Relaxed structures: I4/mmm NbPd3(001) on Pbca ZnSb(100)

4 cells of NbPd3(001) on 1 of ZnSb(100), with [010] along [010]; the film is strained by +3.9% and −1.3% in the plane and −1.0% along its normal. The learned potential PET-MAD placed the film on the substrate, for up to three pairs of terminations. DFT then relaxed up to 6 Å on each side of the interface, with the rest of the substrate held and the rest of the film rigid, and the same atoms of each slab alone.

The interface (12 Nb, 36 Pd, 32 Sb and 32 Zn atoms), relaxed in r2SCAN+rVV10:
112
Lattice="7.6915 0 0 0 8.0971 0 0 0 48" pbc="T T F"
Sb 7.013 0.849 6.616
Sb 4.516 4.879 6.607
Zn 0.891 2.4 7.934
Zn 2.954 6.443 7.928
Zn 5.024 1.188 8.274
Zn 6.511 5.238 8.264
Sb 3.299 3.208 8.57
Sb 0.543 7.261 8.565
Sb 7.036 3.211 10.002
Sb 4.499 7.255 10.002
Zn 0.803 1.007 10.664
Zn 3.041 5.053 10.666
Zn 4.645 3.007 11.12
Zn 6.894 7.056 11.116
Sb 3.206 0.886 11.775
Sb 0.639 4.934 11.775
Sb 7.052 0.886 13.11
Sb 4.485 4.934 13.11
Zn 0.808 3.025 13.75
Zn 3.038 7.073 13.75
Zn 4.654 1.024 14.232
Zn 6.884 5.072 14.232
Sb 3.206 3.163 14.872
Sb 0.639 7.211 14.872
Sb 7.052 3.163 16.207
Sb 4.485 7.211 16.207
Zn 0.808 1.024 16.847
Zn 3.038 5.072 16.847
Zn 4.654 3.025 17.329
Zn 6.884 7.073 17.329
Sb 3.206 0.886 17.969
Sb 0.639 4.934 17.969
Sb 7.052 0.886 19.304
Sb 4.485 4.934 19.304
Zn 0.808 3.025 19.944
Zn 3.038 7.073 19.944
Zn 4.654 1.024 20.426
Zn 6.884 5.072 20.426
Sb 3.206 3.163 21.066
Sb 0.639 7.211 21.066
Sb 7.052 3.163 22.401
Sb 4.485 7.211 22.401
Zn 0.808 1.024 23.041
Zn 3.038 5.072 23.041
Zn 4.654 3.025 23.523
Zn 6.884 7.073 23.523
Sb 3.206 0.886 24.163
Sb 0.639 4.934 24.163
Sb 4.544 4.929 25.436
Sb 7.074 0.916 25.545
Zn 3.043 7.035 26.019
Zn 0.879 3.051 26.095
Zn 4.701 1.063 26.63
Zn 6.825 5.162 26.695
Sb 3.264 3.164 27.201
Sb 0.68 7.163 27.2
Sb 4.156 7.04 28.543
Sb 0.155 3.918 29.401
Sb 5.768 1.528 29.609
Zn 3.977 4.015 29.614
Sb 2.299 1.477 29.704
Zn 2.057 5.941 29.778
Zn 6.065 5.903 29.785
Zn 0.198 7.756 29.77
Pd 2.132 3.81 31.431
Pd 5.877 3.832 31.397
Pd 2.074 7.78 31.643
Pd 5.993 7.808 31.599
Nb 0.169 1.822 31.734
Nb 4.022 5.928 31.726
Nb 0.19 5.767 31.805
Nb 4.05 1.786 31.857
Pd 0.181 3.798 33.634
Pd 4.042 3.836 33.611
Pd 2.082 1.796 33.661
Pd 5.987 1.803 33.678
Pd 2.127 5.821 33.678
Pd 5.941 5.831 33.662
Pd 0.18 7.862 33.68
Pd 4.041 7.865 33.686
Pd 4.031 1.805 35.623
Pd 0.187 5.827 35.628
Pd 4.037 5.829 35.65
Pd 0.192 1.794 35.657
Nb 2.116 3.811 35.655
Nb 5.948 3.817 35.66
Nb 2.102 7.86 35.66
Nb 5.966 7.86 35.665
Pd 2.11 1.789 37.61
Pd 5.956 1.789 37.61
Pd 0.188 3.813 37.59
Pd 4.033 3.813 37.59
Pd 2.11 5.837 37.61
Pd 5.956 5.837 37.61
Pd 0.188 7.862 37.59
Pd 4.033 7.862 37.59
Nb 0.19 1.794 39.614
Nb 4.036 1.794 39.614
Pd 2.107 3.814 39.587
Pd 5.953 3.814 39.587
Nb 0.19 5.843 39.614
Nb 4.036 5.843 39.614
Pd 2.107 7.862 39.587
Pd 5.953 7.862 39.587
Pd 2.11 1.79 41.429
Pd 5.956 1.79 41.429
Pd 0.187 3.815 41.434
Pd 4.033 3.815 41.434
Pd 2.11 5.839 41.429
Pd 5.956 5.839 41.429
Pd 0.187 7.864 41.434
Pd 4.033 7.864 41.434

The strained slab of I4/mmm NbPd3(001) alone (12 Nb and 36 Pd atoms), relaxed in r2SCAN+rVV10:
48
Lattice="7.6915 0 0 0 8.0971 0 0 0 23.04" pbc="T T F"
Pd 2.13 3.8 6.636
Pd 5.976 3.8 6.636
Pd 2.13 7.849 6.636
Pd 5.976 7.849 6.636
Nb 0.208 1.777 6.722
Nb 4.053 1.777 6.722
Nb 0.208 5.826 6.722
Nb 4.053 5.826 6.722
Pd 2.131 1.776 8.593
Pd 5.976 1.776 8.593
Pd 0.207 3.8 8.621
Pd 4.053 3.8 8.621
Pd 2.131 5.825 8.593
Pd 5.976 5.825 8.593
Pd 0.207 7.849 8.621
Pd 4.053 7.849 8.621
Pd 0.207 1.775 10.605
Pd 4.053 1.775 10.605
Nb 2.13 3.801 10.631
Nb 5.976 3.801 10.631
Pd 0.207 5.824 10.605
Pd 4.053 5.824 10.605
Nb 2.13 7.849 10.631
Nb 5.976 7.849 10.631
Pd 0.208 3.8 12.548
Pd 4.054 3.8 12.548
Pd 0.208 7.848 12.548
Pd 4.054 7.848 12.548
Pd 2.13 1.775 12.569
Pd 5.976 1.775 12.569
Pd 2.13 5.824 12.569
Pd 5.976 5.824 12.569
Pd 2.128 3.8 14.545
Pd 5.973 3.8 14.545
Pd 2.128 7.849 14.545
Pd 5.973 7.849 14.545
Nb 0.21 1.781 14.572
Nb 4.056 1.781 14.572
Nb 0.21 5.829 14.572
Nb 4.056 5.829 14.572
Pd 2.13 1.777 16.388
Pd 5.976 1.777 16.388
Pd 0.207 3.802 16.392
Pd 4.053 3.802 16.392
Pd 2.13 5.825 16.388
Pd 5.976 5.825 16.388
Pd 0.207 7.85 16.392
Pd 4.053 7.85 16.392

The interface (12 Nb, 36 Pd, 32 Sb and 32 Zn atoms), relaxed in r2SCAN+rVV10:
112
Lattice="7.6915 0 0 0 8.0971 0 0 0 50.4" pbc="T T F"
Sb 7.013 0.849 7.645
Sb 4.516 4.879 7.637
Zn 0.891 2.4 8.963
Zn 2.954 6.443 8.957
Zn 5.024 1.188 9.304
Zn 6.511 5.238 9.293
Sb 3.299 3.208 9.599
Sb 0.543 7.261 9.594
Sb 7.036 3.211 11.031
Sb 4.499 7.255 11.032
Zn 0.803 1.007 11.693
Zn 3.041 5.053 11.695
Zn 4.645 3.007 12.149
Zn 6.894 7.056 12.145
Sb 3.206 0.886 12.805
Sb 0.639 4.934 12.805
Sb 7.052 0.886 14.139
Sb 4.485 4.934 14.139
Zn 0.808 3.025 14.779
Zn 3.038 7.073 14.779
Zn 4.654 1.024 15.261
Zn 6.884 5.072 15.261
Sb 3.206 3.163 15.901
Sb 0.639 7.211 15.901
Sb 7.052 3.163 17.236
Sb 4.485 7.211 17.236
Zn 0.808 1.024 17.876
Zn 3.038 5.072 17.876
Zn 4.654 3.025 18.358
Zn 6.884 7.073 18.358
Sb 3.206 0.886 18.998
Sb 0.639 4.934 18.998
Sb 7.052 0.886 20.333
Sb 4.485 4.934 20.333
Zn 0.808 3.025 20.974
Zn 3.038 7.073 20.974
Zn 4.654 1.024 21.455
Zn 6.884 5.072 21.455
Sb 3.206 3.163 22.096
Sb 0.639 7.211 22.096
Sb 7.052 3.163 23.43
Sb 4.485 7.211 23.43
Zn 0.808 1.024 24.07
Zn 3.038 5.072 24.07
Zn 4.654 3.025 24.552
Zn 6.884 7.073 24.552
Sb 3.206 0.886 25.193
Sb 0.639 4.934 25.193
Sb 7.084 0.894 26.575
Sb 4.448 4.941 26.577
Zn 1.032 3.024 27.072
Zn 2.795 7.067 27.061
Zn 4.63 1.159 27.585
Zn 6.9 5.205 27.589
Sb 3.274 3.243 28.496
Sb 0.562 7.291 28.496
Sb 7.215 2.991 29.316
Sb 4.306 7.045 29.302
Zn 0.304 1.035 31.024
Zn 5.348 3.24 31.004
Zn 3.514 5.107 31.032
Zn 6.128 7.28 31.035
Sb 3.503 1.098 31.084
Sb 0.308 5.153 31.085
Pd 5.737 1.129 32.78
Pd 5.765 5.171 32.779
Pd 7.687 3.142 32.916
Pd 3.817 7.192 32.918
Pd 1.867 1.124 33.037
Pd 3.788 3.163 32.98
Pd 1.944 5.174 33.038
Pd 0.023 7.211 32.983
Pd 3.876 1.146 34.845
Pd 7.602 1.169 34.838
Nb 5.757 3.193 34.844
Pd 3.9 5.217 34.839
Pd 7.624 5.193 34.845
Nb 5.745 7.242 34.845
Nb 1.872 3.186 34.91
Nb 1.938 7.236 34.912
Pd 1.902 1.164 36.845
Pd 3.83 3.189 36.822
Pd 7.664 3.187 36.836
Pd 1.907 5.213 36.845
Pd 3.838 7.236 36.836
Pd 7.672 7.237 36.822
Pd 5.748 1.165 36.866
Pd 5.753 5.213 36.867
Nb 3.825 1.162 38.8
Nb 7.671 1.162 38.8
Pd 1.907 3.185 38.833
Pd 5.753 3.185 38.833
Nb 3.825 5.211 38.8
Nb 7.671 5.211 38.8
Pd 1.907 7.233 38.833
Pd 5.753 7.233 38.833
Pd 1.909 1.161 40.801
Pd 5.755 1.161 40.801
Pd 3.83 3.185 40.826
Pd 7.676 3.185 40.826
Pd 1.909 5.209 40.801
Pd 5.755 5.209 40.801
Pd 3.83 7.234 40.826
Pd 7.676 7.234 40.826
Nb 1.906 3.19 42.693
Nb 5.752 3.19 42.693
Nb 1.906 7.239 42.693
Nb 5.752 7.239 42.693
Pd 3.828 1.163 42.768
Pd 7.674 1.163 42.768
Pd 3.828 5.212 42.768
Pd 7.674 5.212 42.768

The strained slab of I4/mmm NbPd3(001) alone (12 Nb and 36 Pd atoms), relaxed in r2SCAN+rVV10:
48
Lattice="7.6915 0 0 0 8.0971 0 0 0 23.04" pbc="T T F"
Pd 1.901 1.194 6.638
Pd 5.746 1.194 6.639
Pd 1.901 5.243 6.639
Pd 5.746 5.242 6.638
Pd 3.823 3.218 6.666
Pd 7.67 3.218 6.667
Pd 3.824 7.267 6.667
Pd 7.669 7.267 6.666
Pd 3.823 1.194 8.476
Pd 7.669 1.194 8.476
Nb 1.901 3.218 8.492
Nb 5.747 3.219 8.491
Pd 3.824 5.242 8.476
Pd 7.669 5.243 8.476
Nb 1.901 7.268 8.491
Nb 5.747 7.266 8.492
Pd 1.901 1.194 10.511
Pd 5.746 1.194 10.511
Pd 3.824 3.218 10.485
Pd 7.67 3.218 10.485
Pd 1.901 5.242 10.511
Pd 5.746 5.242 10.511
Pd 3.824 7.267 10.485
Pd 7.67 7.267 10.485
Nb 3.821 1.194 12.423
Nb 7.667 1.194 12.423
Nb 3.821 5.243 12.423
Nb 7.667 5.243 12.423
Pd 1.903 3.216 12.456
Pd 5.749 3.216 12.456
Pd 1.903 7.265 12.456
Pd 5.749 7.265 12.456
Pd 1.905 1.193 14.423
Pd 5.75 1.193 14.423
Pd 3.826 3.217 14.449
Pd 7.672 3.217 14.449
Pd 1.905 5.241 14.423
Pd 5.75 5.241 14.423
Pd 3.826 7.266 14.449
Pd 7.672 7.266 14.449
Nb 1.902 3.222 16.315
Nb 5.748 3.222 16.315
Nb 1.902 7.271 16.315
Nb 5.748 7.271 16.315
Pd 3.824 1.195 16.391
Pd 7.67 1.195 16.391
Pd 3.824 5.244 16.391
Pd 7.67 5.244 16.391
